Relaxed structures from a DFT study of C2H4 adsorbed on fluorinated wurtzite ZnO(10-10), with 11.9 F per nm²

They can include metastable forms and reference structures, such as a clean host or a free molecule. Learned potentials proposed many of the starting structures, and made any amorphous part.

A slab (C2F32H4O48Zn64), relaxed in r2SCAN+rVV10 with the first 72 atoms held:
150
Lattice="12.9027 0 0 0 10.3924 0 0 0 34" pbc="T T F"
F 0.228 5.084 5
F 6.679 5.086 5.002
F 0.231 10.291 5
F 6.679 10.28 5.001
F 3.348 4.795 5.56
F 9.8 4.792 5.567
F 3.35 9.99 5.565
F 9.803 9.985 5.575
Zn 5.143 0.086 6.165
Zn 11.598 0.092 6.163
Zn 5.142 5.278 6.165
Zn 11.596 5.282 6.166
Zn 1.609 5.006 6.352
Zn 8.059 5.004 6.354
Zn 1.609 10.204 6.354
Zn 8.057 10.197 6.355
O 4.894 1.881 6.752
O 11.345 1.885 6.753
O 4.891 7.072 6.755
O 11.343 7.074 6.755
F 1.657 1.815 6.924
F 8.106 1.809 6.923
F 1.655 7.01 6.924
F 8.105 7.008 6.924
Zn 6.365 2.623 7.646
Zn 12.816 2.628 7.646
O 0.067 4.546 7.565
O 6.515 4.541 7.564
Zn 6.362 7.818 7.645
Zn 12.815 7.821 7.645
O 0.065 9.74 7.562
O 6.511 9.736 7.564
Zn 3.394 2.386 7.68
Zn 9.843 2.387 7.68
Zn 3.392 7.582 7.68
Zn 9.842 7.583 7.68
F 2.96 4.326 7.984
F 9.396 4.321 7.989
F 2.952 9.521 7.987
F 9.393 9.515 7.994
Zn 0.012 5.168 9.414
Zn 6.463 5.165 9.413
Zn 0.011 10.362 9.412
Zn 6.462 10.361 9.413
O 0.015 1.943 9.505
O 6.466 1.941 9.506
O 0.015 7.141 9.506
O 6.466 7.138 9.506
O 3.229 1.921 9.574
O 9.68 1.92 9.573
O 3.228 7.118 9.574
O 9.68 7.115 9.574
Zn 3.212 5.186 9.766
Zn 9.664 5.185 9.766
Zn 3.213 10.382 9.767
Zn 9.664 10.382 9.767
Zn 1.595 2.583 10.441
Zn 4.875 2.57 10.447
Zn 8.046 2.583 10.441
Zn 11.327 2.569 10.447
Zn 1.595 7.781 10.441
Zn 4.876 7.765 10.447
Zn 8.047 7.78 10.441
Zn 11.326 7.766 10.447
O 1.552 4.545 10.519
O 4.884 4.542 10.481
O 8.002 4.544 10.52
O 11.336 4.541 10.481
O 1.551 9.742 10.519
O 4.884 9.737 10.481
O 8.002 9.741 10.52
O 11.336 9.738 10.481
O 4.916 1.95 12.312
O 1.615 1.957 12.295
O 8.031 1.98 12.325
Zn 4.883 5.183 12.343
Zn 11.337 5.155 12.346
O 1.566 7.136 12.299
O 8.006 7.15 12.311
O 11.328 7.129 12.34
O 4.887 7.155 12.335
Zn 11.347 10.385 12.347
Zn 7.998 0.015 12.373
O 11.344 1.971 12.362
Zn 1.55 5.176 12.377
Zn 8.016 5.184 12.378
Zn 1.558 10.391 12.383
Zn 4.886 10.371 12.352
Zn 9.666 7.846 13.019
Zn 3.253 2.589 13.081
Zn 3.213 7.804 13.06
Zn 9.677 2.554 13.157
O 3.216 4.537 13.213
O 3.22 9.743 13.231
O 9.67 9.776 13.21
O 9.682 4.519 13.263
O 12.883 4.492 13.342
O 6.445 4.563 13.333
O 6.449 9.751 13.339
O 12.894 9.752 13.318
Zn 0.062 2.51 13.419
Zn 6.459 2.588 13.394
Zn 0.022 7.803 13.37
Zn 6.459 7.78 13.409
F 9.378 7.09 14.838
F 3.499 1.812 14.881
F 3.112 6.981 14.86
F 9.426 1.724 14.98
O 0.424 1.77 15.138
Zn 3.365 5.005 15.098
Zn 9.784 5.126 15.077
Zn 12.824 5.232 15.126
Zn 9.841 10.14 15.138
Zn 3.342 10.208 15.127
Zn 6.324 0.051 15.193
O 6.504 1.971 15.234
Zn 6.276 5.256 15.181
O 0.176 7.141 15.169
O 6.449 7.172 15.263
Zn 12.764 10.367 15.256
F 1.622 4.498 15.909
F 8.07 4.549 15.876
F 8.08 9.642 15.916
O 11.319 9.416 15.97
F 1.666 9.576 15.957
O 4.829 4.484 16.076
O 4.846 9.716 16.089
O 11.251 5.219 16.227
Zn 1.423 2.514 16.535
Zn 7.929 2.544 16.456
Zn 4.958 2.635 16.54
Zn 1.559 7.593 16.48
Zn 11.475 7.553 16.495
Zn 7.95 7.653 16.481
Zn 5.038 7.905 16.634
F 3.13 2.321 17.33
F 3.266 7.419 17.327
F 9.636 7.37 17.341
F 9.59 2.822 17.407
Zn 11.171 3.931 17.642
F 12.85 3.019 17.748
F 6.492 2.504 17.774
F 0.088 7.403 17.779
F 6.559 7.698 17.839
H 9.694 5.755 18.918
H 12.142 5.844 19.21
C 10.219 4.971 19.458
C 11.555 5.023 19.618
H 9.624 4.181 19.904
H 12.084 4.275 20.199

A slab (C2F32H4O48Zn64), relaxed in r2SCAN+rVV10 with the first 72 atoms held:
150
Lattice="12.9027 0 0 0 10.3924 0 0 0 34" pbc="T T F"
F 0.228 5.084 5
F 6.679 5.086 5.002
F 0.231 10.291 5
F 6.679 10.28 5.001
F 3.348 4.795 5.56
F 9.8 4.792 5.567
F 3.35 9.99 5.565
F 9.803 9.985 5.575
Zn 5.143 0.086 6.165
Zn 11.598 0.092 6.163
Zn 5.142 5.278 6.165
Zn 11.596 5.282 6.166
Zn 1.609 5.006 6.352
Zn 8.059 5.004 6.354
Zn 1.609 10.204 6.354
Zn 8.057 10.197 6.355
O 4.894 1.881 6.752
O 11.345 1.885 6.753
O 4.891 7.072 6.755
O 11.343 7.074 6.755
F 1.657 1.815 6.924
F 8.106 1.809 6.923
F 1.655 7.01 6.924
F 8.105 7.008 6.924
Zn 6.365 2.623 7.646
Zn 12.816 2.628 7.646
O 0.067 4.546 7.565
O 6.515 4.541 7.564
Zn 6.362 7.818 7.645
Zn 12.815 7.821 7.645
O 0.065 9.74 7.562
O 6.511 9.736 7.564
Zn 3.394 2.386 7.68
Zn 9.843 2.387 7.68
Zn 3.392 7.582 7.68
Zn 9.842 7.583 7.68
F 2.96 4.326 7.984
F 9.396 4.321 7.989
F 2.952 9.521 7.987
F 9.393 9.515 7.994
Zn 0.012 5.168 9.414
Zn 6.463 5.165 9.413
Zn 0.011 10.362 9.412
Zn 6.462 10.361 9.413
O 0.015 1.943 9.505
O 6.466 1.941 9.506
O 0.015 7.141 9.506
O 6.466 7.138 9.506
O 3.229 1.921 9.574
O 9.68 1.92 9.573
O 3.228 7.118 9.574
O 9.68 7.115 9.574
Zn 3.212 5.186 9.766
Zn 9.664 5.185 9.766
Zn 3.213 10.382 9.767
Zn 9.664 10.382 9.767
Zn 1.595 2.583 10.441
Zn 4.875 2.57 10.447
Zn 8.046 2.583 10.441
Zn 11.327 2.569 10.447
Zn 1.595 7.781 10.441
Zn 4.876 7.765 10.447
Zn 8.047 7.78 10.441
Zn 11.326 7.766 10.447
O 1.552 4.545 10.519
O 4.884 4.542 10.481
O 8.002 4.544 10.52
O 11.336 4.541 10.481
O 1.551 9.742 10.519
O 4.884 9.737 10.481
O 8.002 9.741 10.52
O 11.336 9.738 10.481
O 1.55 1.948 12.304
O 11.323 1.943 12.339
O 4.88 1.951 12.34
O 8.004 1.96 12.313
Zn 11.354 5.182 12.348
O 1.621 7.148 12.289
O 4.918 7.147 12.313
O 8.032 7.166 12.321
Zn 4.882 10.367 12.348
Zn 11.339 10.363 12.345
Zn 1.557 5.191 12.385
Zn 4.889 5.178 12.351
Zn 8.004 5.202 12.374
O 11.356 7.162 12.36
Zn 1.557 10.379 12.376
Zn 8.013 10.386 12.375
Zn 3.206 2.61 13.05
Zn 9.662 2.64 13.04
Zn 3.252 7.774 13.093
Zn 9.683 7.762 13.127
O 3.224 4.545 13.23
O 9.677 4.575 13.221
O 3.215 9.725 13.218
O 9.678 9.719 13.235
O 6.45 4.547 13.336
O 12.897 4.544 13.328
O 12.89 9.717 13.34
O 6.449 9.751 13.333
Zn 0.009 2.59 13.394
Zn 6.455 2.578 13.41
Zn 0.07 7.742 13.398
Zn 6.466 7.776 13.396
F 2.982 1.763 14.837
F 9.408 1.819 14.841
F 3.534 6.987 14.888
F 9.433 6.975 14.963
Zn 3.362 4.991 15.129
Zn 9.848 5.016 15.126
O 0.498 7.012 15.104
Zn 3.354 10.2 15.105
Zn 9.788 10.235 15.083
Zn 6.293 0.043 15.183
Zn 12.79 0.007 15.162
O 0.073 1.933 15.218
Zn 6.333 5.231 15.192
Zn 12.805 5.239 15.232
O 6.504 7.15 15.234
O 6.483 1.959 15.262
F 1.672 4.35 15.924
F 8.106 4.432 15.895
F 8.067 9.702 15.91
O 11.335 4.398 16.021
F 1.619 9.722 15.958
O 4.864 4.487 16.089
O 4.829 9.679 16.064
O 11.251 10.031 16.191
Zn 1.577 2.371 16.46
Zn 8.021 2.438 16.451
Zn 11.54 2.57 16.545
Zn 7.903 7.698 16.485
Zn 4.954 7.828 16.53
Zn 1.454 7.715 16.55
Zn 5.098 2.689 16.653
F 3.31 2.183 17.285
F 9.744 2.196 17.299
F 3.155 7.508 17.343
F 9.523 7.803 17.501
Zn 11.175 8.829 17.628
F 0.138 2.298 17.799
F 6.647 2.493 17.825
F 6.452 7.676 17.788
F 0.001 8.003 17.826
H 10.138 0.526 19.027
H 11.975 0.476 19.188
C 11.022 10.364 19.326
C 10.938 9.146 19.892
H 9.979 8.673 20.072
H 11.825 8.622 20.232

A slab (C2F32H4O48Zn64), relaxed in r2SCAN+rVV10 with the first 72 atoms held:
150
Lattice="12.9027 0 0 0 10.3924 0 0 0 34" pbc="T T F"
F 0.228 5.084 5
F 6.679 5.086 5.002
F 0.231 10.291 5
F 6.679 10.28 5.001
F 3.348 4.795 5.56
F 9.8 4.792 5.567
F 3.35 9.99 5.565
F 9.803 9.985 5.575
Zn 5.143 0.086 6.165
Zn 11.598 0.092 6.163
Zn 5.142 5.278 6.165
Zn 11.596 5.282 6.166
Zn 1.609 5.006 6.352
Zn 8.059 5.004 6.354
Zn 1.609 10.204 6.354
Zn 8.057 10.197 6.355
O 4.894 1.881 6.752
O 11.345 1.885 6.753
O 4.891 7.072 6.755
O 11.343 7.074 6.755
F 1.657 1.815 6.924
F 8.106 1.809 6.923
F 1.655 7.01 6.924
F 8.105 7.008 6.924
Zn 6.365 2.623 7.646
Zn 12.816 2.628 7.646
O 0.067 4.546 7.565
O 6.515 4.541 7.564
Zn 6.362 7.818 7.645
Zn 12.815 7.821 7.645
O 0.065 9.74 7.562
O 6.511 9.736 7.564
Zn 3.394 2.386 7.68
Zn 9.843 2.387 7.68
Zn 3.392 7.582 7.68
Zn 9.842 7.583 7.68
F 2.96 4.326 7.984
F 9.396 4.321 7.989
F 2.952 9.521 7.987
F 9.393 9.515 7.994
Zn 0.012 5.168 9.414
Zn 6.463 5.165 9.413
Zn 0.011 10.362 9.412
Zn 6.462 10.361 9.413
O 0.015 1.943 9.505
O 6.466 1.941 9.506
O 0.015 7.141 9.506
O 6.466 7.138 9.506
O 3.229 1.921 9.574
O 9.68 1.92 9.573
O 3.228 7.118 9.574
O 9.68 7.115 9.574
Zn 3.212 5.186 9.766
Zn 9.664 5.185 9.766
Zn 3.213 10.382 9.767
Zn 9.664 10.382 9.767
Zn 1.595 2.583 10.441
Zn 4.875 2.57 10.447
Zn 8.046 2.583 10.441
Zn 11.327 2.569 10.447
Zn 1.595 7.781 10.441
Zn 4.876 7.765 10.447
Zn 8.047 7.78 10.441
Zn 11.326 7.766 10.447
O 1.552 4.545 10.519
O 4.884 4.542 10.481
O 8.002 4.544 10.52
O 11.336 4.541 10.481
O 1.551 9.742 10.519
O 4.884 9.737 10.481
O 8.002 9.741 10.52
O 11.336 9.738 10.481
O 4.918 1.95 12.312
O 1.616 1.957 12.294
O 8.032 1.981 12.326
Zn 4.884 5.184 12.342
Zn 11.338 5.155 12.346
O 1.567 7.136 12.299
O 8.007 7.15 12.311
O 11.329 7.129 12.34
O 4.888 7.155 12.335
Zn 11.347 10.385 12.347
Zn 7.999 0.016 12.373
O 11.345 1.971 12.362
Zn 1.55 5.176 12.377
Zn 8.017 5.184 12.379
Zn 1.559 10.391 12.383
Zn 4.887 10.372 12.352
Zn 9.667 7.846 13.019
Zn 3.254 2.589 13.081
Zn 3.214 7.804 13.06
Zn 9.678 2.554 13.158
O 3.217 4.537 13.212
O 3.221 9.743 13.231
O 9.671 9.777 13.211
O 9.684 4.519 13.264
O 12.884 4.492 13.341
O 6.445 4.564 13.333
O 6.45 9.751 13.339
O 12.895 9.752 13.317
Zn 0.062 2.51 13.418
Zn 6.46 2.589 13.395
Zn 0.023 7.803 13.368
Zn 6.46 7.781 13.409
F 9.379 7.09 14.838
F 3.501 1.813 14.881
F 3.116 6.981 14.86
F 9.429 1.725 14.984
O 0.429 1.768 15.135
Zn 3.368 5.005 15.097
Zn 9.786 5.127 15.078
Zn 12.827 5.233 15.125
Zn 9.843 10.139 15.138
Zn 3.344 10.21 15.126
Zn 6.327 0.052 15.193
O 6.507 1.972 15.235
Zn 6.278 5.257 15.18
O 0.18 7.141 15.168
O 6.45 7.173 15.263
Zn 12.766 10.366 15.255
F 1.625 4.498 15.908
F 8.072 4.551 15.875
F 8.082 9.643 15.917
O 11.321 9.416 15.97
F 1.669 9.577 15.957
O 4.831 4.484 16.076
O 4.848 9.717 16.089
O 11.255 5.223 16.227
Zn 1.43 2.512 16.531
Zn 7.934 2.546 16.457
Zn 4.963 2.635 16.541
Zn 1.562 7.593 16.479
Zn 11.478 7.552 16.495
Zn 7.95 7.653 16.481
Zn 5.039 7.906 16.633
F 3.135 2.32 17.33
F 3.268 7.42 17.328
F 9.638 7.375 17.34
F 9.593 2.834 17.41
Zn 11.18 3.934 17.643
F 12.855 3.013 17.742
F 6.497 2.504 17.775
F 0.092 7.401 17.778
F 6.56 7.7 17.839
H 9.768 5.8 18.927
H 12.218 5.808 19.218
C 10.268 4.998 19.464
C 11.605 5.005 19.624
H 9.647 4.228 19.908
H 12.108 4.237 20.203
